Y2Fe2In (Cmmm)

The starting structure is a guess, made by putting other elements into another crystal's structure, and relaxing or resizing it with learned potentials.

Method
Structure relaxed by r2SCAN in our DFT code. Relaxed separately: the hybrid HSE06 (our DFT code), PBEsol (our DFT code) and the machine-learned potential SevenNet-l3i5.

Computing times, on virtual CPUs of a shared AMD EPYC server
Method | k-points | One run
r2SCAN (our DFT code) | 10×10×9 | 79 s on 1 CPU
r2SCAN (VASP) | 10×10×9 | not given
PBEsol (our DFT code) | 10×10×9 | 57 s on 1 CPU
r2SCAN+rVV10 (our DFT code) | 10×10×9 | 48 s on 1 CPU
HSE06 (our DFT code) | 8×8×7 | 83 s on 6 CPUs
SevenNet-l3i5 | n/a | under 1 s on 1 CPU
One run is the wall time to compute the 5-atom cell from scratch, at fixed geometry with those k-points, plus any analysis of its bands, orbitals and charges, which differs between methods.

The properties listed below are for a state with no moment on Fe. HSE06 tends to make a metal's bands too wide and its moments too large, so a GGA is often nearer to measurement. The density of states is a broadened average over interpolated bands, and can be 20% or more from the value at the Fermi level itself. The k-mesh alone can make changes of about 3% in the density of states, so its trend here is hardly resolved.

Structure
The crystal is orthorhombic (Cmmm). Its primitive cell in extended XYZ format, in Å:
5
Lattice="0 -1.8488 -6.7689 0 -1.8488 6.7689 -4.1393 0 0" pbc="T T T"
Fe -2.07 -1.849 -2.889
Fe -2.07 -1.849 2.889
Y 0 -1.849 -4.904
Y 0 -1.849 4.904
In -2.07 -1.849 0

Stability
At 0 K, PBEsol finds no imaginary vibration at the zone centre.

Properties
Property | r2SCAN | HSE06 | PBEsol | SevenNet-l3i5
Formation energy (eV/atom) | −0.020 | 0.334 | −0.237 | −0.253
Volume per atom (Å³) | 20.72 | 20.65 | 20.04 | 21.23
Bulk modulus (GPa) | n/a | 83 | 88 | 72
Density of states at E_F (states/eV per atom) | 0.80 | 0.53 | 0.95 | n/a
Shear modulus (GPa) | n/a | 33 | 41 | 25
Debye temperature from elasticity (K) | n/a | 275 | 303 | 240
Highest phonon at Γ (cm⁻¹) | n/a | 362 | 348 | 240

It has no band gap in r2SCAN. It has none in HSE06 either.